Relaxed structures: P63mc CdBr2(0001) [4H polytype] on I-42m Ag2BaGeS4(100)

4 cells of CdBr2(0001) on 1 of Ag2BaGeS4(100), with [1-100] along [010]; the film is strained by +0.3% and −1.4% in the plane and +1.2% along its normal. The learned potential PET-MAD placed the film on the substrate, for up to three pairs of terminations. DFT then relaxed up to 6 Å on each side of the interface, with the rest of the substrate held and the rest of the film rigid, and the same atoms of each slab alone.

The interface (14 Ag, 7 Ba, 32 Br, 16 Cd, 7 Ge and 28 S atoms), relaxed in r2SCAN+rVV10:
104
Lattice="6.8125 0 0 0 8.0011 0 0 0 61.44" pbc="T T F"
S 1.235 2.613 6.674
S 5.571 5.387 6.675
Ge 6.81 4.001 7.864
Ag 3.254 2.575 8.072
Ag 3.553 5.416 8.073
Ba 0.004 7.997 8.106
S 5.453 2.768 9.2
S 1.356 5.232 9.2
S 2.095 1.252 10.175
S 4.718 6.751 10.174
Ge 3.406 0.001 11.446
Ag 6.772 1.869 11.4
Ag 0.035 6.132 11.402
Ba 3.408 4.003 11.49
S 4.7 1.251 12.745
S 2.113 6.75 12.745
S 1.293 2.75 13.564
S 5.519 5.252 13.564
Ba 0 0 14.858
Ag 3.406 2 14.858
Ge 0 4.001 14.858
Ag 3.406 6.001 14.858
S 5.519 2.75 16.151
S 1.293 5.252 16.151
S 2.113 1.251 16.97
S 4.7 6.75 16.97
Ge 3.406 0 18.264
Ag 0 2 18.264
Ba 3.406 4.001 18.264
Ag 0 6.001 18.264
S 4.7 1.251 19.557
S 2.113 6.75 19.557
S 1.293 2.75 20.377
S 5.519 5.252 20.377
Ba 0 0 21.67
Ag 3.406 2 21.67
Ge 0 4.001 21.67
Ag 3.406 6.001 21.67
S 5.519 2.75 22.963
S 1.293 5.252 22.963
S 2.113 1.251 23.783
S 4.7 6.75 23.783
Ba 3.407 4.001 25.044
Ge 3.406 0 25.084
Ag 0.009 1.642 25.092
Ag 6.804 6.356 25.094
S 4.717 1.242 26.365
S 2.097 6.758 26.366
S 1.355 2.721 27.323
S 5.464 5.279 27.322
Ba 0.002 0 28.525
Ag 3.518 2.577 28.476
Ag 3.302 5.421 28.478
Ge 0.004 4.001 28.613
S 5.555 2.644 29.817
S 1.263 5.361 29.814
Br 3.451 1.912 32.628
Br 3.514 5.912 32.634
Br 0.057 7.922 32.572
Br 0.084 3.916 32.753
Cd 5.748 1.918 34.211
Cd 5.754 5.919 34.246
Cd 2.353 7.917 34.18
Cd 2.356 3.918 34.257
Br 1.221 1.878 35.793
Br 4.605 3.912 35.819
Br 1.231 5.964 35.795
Br 4.638 7.93 35.776
Br 3.518 1.921 38.951
Br 0.111 3.921 38.951
Br 3.518 5.921 38.951
Br 0.111 7.921 38.951
Cd 1.244 1.922 40.538
Cd 4.65 3.922 40.538
Cd 1.244 5.922 40.538
Cd 4.65 7.923 40.538
Br 5.784 1.922 42.12
Br 2.378 3.922 42.12
Br 5.784 5.922 42.12
Br 2.378 7.923 42.12
Br 3.506 1.934 45.326
Br 0.099 3.934 45.326
Br 3.506 5.934 45.326
Br 0.099 7.934 45.326
Cd 5.778 1.932 46.914
Cd 2.372 3.932 46.914
Cd 5.778 5.933 46.914
Cd 2.372 7.933 46.914
Br 1.237 1.933 48.498
Br 4.643 3.933 48.498
Br 1.237 5.933 48.498
Br 4.643 7.934 48.498
Br 3.534 1.935 51.642
Br 0.127 3.935 51.642
Br 3.534 5.936 51.642
Br 0.127 7.936 51.642
Cd 1.26 1.937 53.215
Cd 4.667 3.937 53.215
Cd 1.26 5.938 53.215
Cd 4.667 7.938 53.215
Br 5.798 1.937 54.792
Br 2.392 3.937 54.792
Br 5.798 5.937 54.792
Br 2.392 7.938 54.792

The strained slab of P63mc CdBr2(0001) [4H polytype] alone (32 Br and 16 Cd atoms), relaxed in r2SCAN+rVV10:
48
Lattice="6.8125 0 0 0 8.0011 0 0 0 35.84" pbc="T T F"
Br 3.497 1.922 6.842
Br 0.09 3.922 6.842
Br 3.497 5.922 6.842
Br 0.09 7.923 6.842
Cd 5.771 1.922 8.419
Cd 2.365 3.922 8.419
Cd 5.771 5.922 8.419
Cd 2.365 7.923 8.419
Br 1.231 1.919 9.99
Br 4.638 3.92 9.99
Br 1.231 5.92 9.99
Br 4.638 7.92 9.99
Br 3.52 1.919 13.157
Br 0.114 3.92 13.157
Br 3.52 5.92 13.157
Br 0.114 7.92 13.157
Cd 1.246 1.921 14.744
Cd 4.652 3.921 14.744
Cd 1.246 5.921 14.744
Cd 4.652 7.921 14.744
Br 5.786 1.921 16.326
Br 2.38 3.921 16.326
Br 5.786 5.921 16.326
Br 2.38 7.921 16.326
Br 3.508 1.932 19.532
Br 0.102 3.933 19.532
Br 3.508 5.933 19.532
Br 0.102 7.933 19.532
Cd 5.781 1.931 21.12
Cd 2.374 3.931 21.12
Cd 5.781 5.931 21.12
Cd 2.374 7.931 21.12
Br 1.239 1.931 22.704
Br 4.645 3.932 22.704
Br 1.239 5.932 22.704
Br 4.645 7.932 22.704
Br 3.536 1.934 25.848
Br 0.13 3.934 25.848
Br 3.536 5.934 25.848
Br 0.13 7.935 25.848
Cd 1.263 1.936 27.422
Cd 4.669 3.936 27.422
Cd 1.263 5.936 27.422
Cd 4.669 7.937 27.422
Br 5.801 1.935 28.998
Br 2.395 3.936 28.998
Br 5.801 5.936 28.998
Br 2.395 7.936 28.998
